Relaxed structures: Y(0001) on Ti2N(101) (anti-rutile structure)

The metal film is strained to fit the substrate, and the learned potential PET-MAD placed it. DFT then relaxed the substrate's upper half and the film's two nearest planes, with the rest of the film rigid.

The strained film alone (40 Y atoms), relaxed in r2SCAN+rVV10:
40
Lattice="0 -9.8499 0 11.5528 -4.9249 0 0 0 30.7917" pbc="T T F"
Y 2.821 -3.91 16.535
Y 8.592 -11.278 16.644
Y 5.127 -10.775 16.598
Y 7.449 -7.834 16.583
Y 0.516 -6.853 16.57
Y 9.753 -4.883 16.593
Y 1.647 -10.297 16.685
Y 10.916 -8.325 16.68
Y 3.961 -7.325 16.695
Y 6.274 -4.372 16.701
Y 10.19 -12.717 19.411
Y 9.028 -9.264 19.441
Y 5.558 -8.787 19.415
Y 2.088 -8.3 19.446
Y 7.872 -5.827 19.423
Y 0.957 -4.846 19.409
Y 3.255 -1.897 19.397
Y 6.721 -12.218 19.451
Y 11.332 -6.323 19.46
Y 4.407 -5.326 19.464
Y 8.614 -11.302 22.331
Y 5.148 -10.81 22.331
Y 1.682 -10.317 22.331
Y 10.924 -8.347 22.331
Y 7.458 -7.855 22.331
Y 3.993 -7.362 22.331
Y 0.527 -6.87 22.331
Y 9.769 -4.9 22.331
Y 6.303 -4.407 22.331
Y 2.837 -3.915 22.331
Y 10.154 -12.616 25.173
Y 6.688 -12.123 25.173
Y 8.999 -9.168 25.173
Y 5.533 -8.676 25.173
Y 2.067 -8.183 25.173
Y 11.31 -6.213 25.173
Y 7.844 -5.721 25.173
Y 4.378 -5.228 25.173
Y 0.912 -4.736 25.173
Y 3.223 -1.781 25.173

The substrate's slab alone (32 N and 64 Ti atoms), relaxed in r2SCAN+rVV10:
96
Lattice="0 -9.8499 0 11.5528 -4.9249 0 0 0 30.7917" pbc="T T F"
Ti 7.309 -11.367 5.503
Ti 4.415 -10.8 5.5
Ti 10.192 -10.8 5.5
Ti 1.533 -6.443 5.503
Ti 7.309 -6.443 5.503
Ti 4.415 -5.875 5.5
Ti 10.192 -5.875 5.5
Ti 1.533 -1.518 5.503
N 11.339 -12.368 5.941
N 2.673 -9.793 5.941
N 8.45 -9.793 5.941
N 5.563 -7.443 5.941
N 11.339 -7.443 5.941
N 2.673 -4.868 5.941
N 8.45 -4.868 5.941
N 5.563 -2.518 5.941
Ti 9.596 -13.219 6.743
Ti 0.93 -8.944 6.745
Ti 6.706 -8.944 6.745
Ti 3.819 -8.294 6.743
Ti 9.596 -8.294 6.743
Ti 0.93 -4.019 6.745
Ti 6.706 -4.019 6.745
Ti 3.819 -3.369 6.743
Ti 5.643 -11.336 7.863
Ti 11.419 -11.336 7.863
Ti 2.755 -10.827 7.863
Ti 8.531 -10.827 7.863
Ti 5.643 -6.412 7.863
Ti 11.419 -6.412 7.863
Ti 2.755 -5.902 7.863
Ti 8.531 -5.902 7.863
N 9.719 -12.32 8.602
N 1.055 -9.843 8.602
N 6.831 -9.843 8.602
N 3.942 -7.395 8.602
N 9.719 -7.395 8.602
N 1.055 -4.918 8.602
N 6.831 -4.918 8.602
N 3.942 -2.47 8.602
Ti 10.955 -13.774 9.362
Ti 5.178 -8.849 9.362
Ti 10.955 -8.849 9.362
Ti 2.29 -8.388 9.362
Ti 8.067 -8.388 9.362
Ti 5.178 -3.924 9.362
Ti 2.29 -3.463 9.362
Ti 8.067 -3.463 9.362
Ti 4.025 -11.333 10.426
Ti 9.801 -11.333 10.426
Ti 6.912 -10.832 10.426
Ti 4.025 -6.408 10.426
Ti 9.801 -6.408 10.426
Ti 1.136 -5.907 10.426
Ti 6.912 -5.907 10.426
Ti 1.136 -0.982 10.426
N 8.131 -12.308 11.173
N 5.242 -9.857 11.172
N 11.018 -9.857 11.172
N 2.354 -7.383 11.173
N 8.131 -7.383 11.173
N 5.242 -4.932 11.172
N 11.018 -4.932 11.172
N 2.354 -2.458 11.173
Ti 3.526 -8.894 11.901
Ti 9.302 -8.894 11.901
Ti 0.638 -8.346 11.902
Ti 6.414 -8.346 11.902
Ti 3.526 -3.969 11.901
Ti 9.302 -3.969 11.901
Ti 0.638 -3.421 11.902
Ti 6.414 -3.421 11.902
Ti 8.266 -11.425 13.039
Ti 5.378 -10.741 13.038
Ti 11.155 -10.741 13.038
Ti 2.49 -6.5 13.039
Ti 8.266 -6.5 13.039
Ti 5.378 -5.816 13.038
Ti 11.155 -5.816 13.038
Ti 2.49 -1.575 13.039
N 6.508 -12.254 13.835
N 3.62 -9.912 13.834
N 9.396 -9.912 13.834
N 0.732 -7.329 13.835
N 6.508 -7.329 13.835
N 3.62 -4.987 13.834
N 9.396 -4.987 13.834
N 0.732 -2.404 13.835
Ti 10.517 -13.242 14.255
Ti 1.855 -8.922 14.256
Ti 7.632 -8.922 14.256
Ti 4.741 -8.317 14.255
Ti 10.517 -8.317 14.255
Ti 1.855 -3.997 14.256
Ti 7.632 -3.997 14.256
Ti 4.741 -3.392 14.255

The strained film alone (40 Y atoms), relaxed in r2SCAN+rVV10:
40
Lattice="0 -9.8499 0 11.5528 -4.9249 0 0 0 30.7917" pbc="T T F"
Y 8.839 -10.895 16.453
Y 5.374 -10.403 16.453
Y 1.908 -9.91 16.453
Y 11.15 -7.94 16.453
Y 7.684 -7.448 16.453
Y 4.218 -6.955 16.453
Y 0.752 -6.463 16.453
Y 9.995 -4.493 16.453
Y 6.529 -4 16.453
Y 3.063 -3.508 16.453
Y 10.439 -12.296 19.222
Y 6.973 -11.804 19.222
Y 3.507 -11.311 19.222
Y 9.284 -8.849 19.222
Y 5.818 -8.356 19.222
Y 2.352 -7.864 19.222
Y 8.128 -5.401 19.222
Y 4.662 -4.909 19.222
Y 1.197 -4.416 19.222
Y 0.041 -0.969 19.222
Y 8.86 -10.909 22.133
Y 5.394 -10.417 22.133
Y 1.928 -9.924 22.133
Y 11.171 -7.954 22.133
Y 7.705 -7.462 22.133
Y 4.239 -6.969 22.133
Y 0.773 -6.477 22.133
Y 10.015 -4.507 22.133
Y 6.55 -4.014 22.133
Y 3.084 -3.522 22.133
Y 10.4 -12.222 24.975
Y 6.935 -11.73 24.975
Y 3.469 -11.237 24.975
Y 9.245 -8.775 24.975
Y 5.779 -8.282 24.975
Y 2.313 -7.79 24.975
Y 8.09 -5.327 24.975
Y 4.624 -4.835 24.975
Y 1.158 -4.342 24.975
Y 0.003 -0.895 24.975
